Relaxed surfaces of Zr3AsTe3 (P21/m)

Miller indices refer to the conventional cell with roughly a = 8.2 Å, b = 4.0 Å, c = 11.3 Å, beta = 91.1°. A slab's termination, or an adsorbate's site, needn't be the most stable one. Unless it was free, the lattice is the bulk crystal's, which may come from another functional.

A (001) slab with OH added as an adsorbate (4 As, 1 H, 1 O, 12 Te and 12 Zr atoms), relaxed in r2SCAN with the first 14 atoms held:
30
Lattice="8.0092 0 0 0 8.1567 0 0 0 23.5418" pbc="T T F"
Te 3.003 2.998 6.189
Te 7.008 2.998 6.189
Te 3.003 7.104 6.182
Te 7.008 7.104 6.182
Zr 1.001 0.968 6.684
Zr 5.006 0.968 6.684
Te 1.001 5.06 8.986
Te 5.006 5.06 8.986
Zr 3.003 2.751 9.119
Zr 7.008 2.751 9.119
Zr 3.003 7.363 9.133
Zr 7.008 7.363 9.133
As 1.001 0.997 9.253
As 5.006 0.997 9.253
As 7.01 7.152 11.794
Zr 0.976 0.837 11.882
Zr 5.034 0.837 11.881
Zr 1.074 5.463 11.904
Zr 4.936 5.463 11.903
Te 7.009 3.154 12.016
As 3.005 7.254 12
Te 3.004 3.121 12.051
Zr 7.01 7.213 14.359
Te 0.966 1.105 14.823
Te 5.042 1.105 14.822
Te 0.952 5.125 14.804
Te 5.056 5.125 14.803
Zr 3.004 7.192 15.061
O 3.005 7.137 16.949
H 3.006 6.896 17.873

A (001) slab (4 As, 12 Te and 12 Zr atoms), relaxed in r2SCAN with the first 14 atoms held:
28
Lattice="8.0092 0 0 0 8.1567 0 0 0 23.5418" pbc="T T F"
Te 3.003 2.998 6.189
Te 7.008 2.998 6.189
Te 3.003 7.104 6.182
Te 7.008 7.104 6.182
Zr 1.001 0.968 6.684
Zr 5.006 0.968 6.684
Te 1.001 5.06 8.986
Te 5.006 5.06 8.986
Zr 3.003 2.751 9.119
Zr 7.008 2.751 9.119
Zr 3.003 7.363 9.133
Zr 7.008 7.363 9.133
As 1.001 0.997 9.253
As 5.006 0.997 9.253
As 3.003 7.165 11.79
As 7.008 7.177 11.789
Zr 1.002 0.806 11.906
Zr 5.004 0.806 11.906
Zr 0.991 5.419 11.917
Zr 5.016 5.419 11.917
Te 3.003 3.112 12.052
Te 7.008 3.11 12.055
Zr 3.004 7.199 14.358
Zr 7.008 7.199 14.357
Te 1.002 1.062 14.86
Te 5.005 1.062 14.86
Te 1.002 5.171 14.852
Te 5.005 5.171 14.853
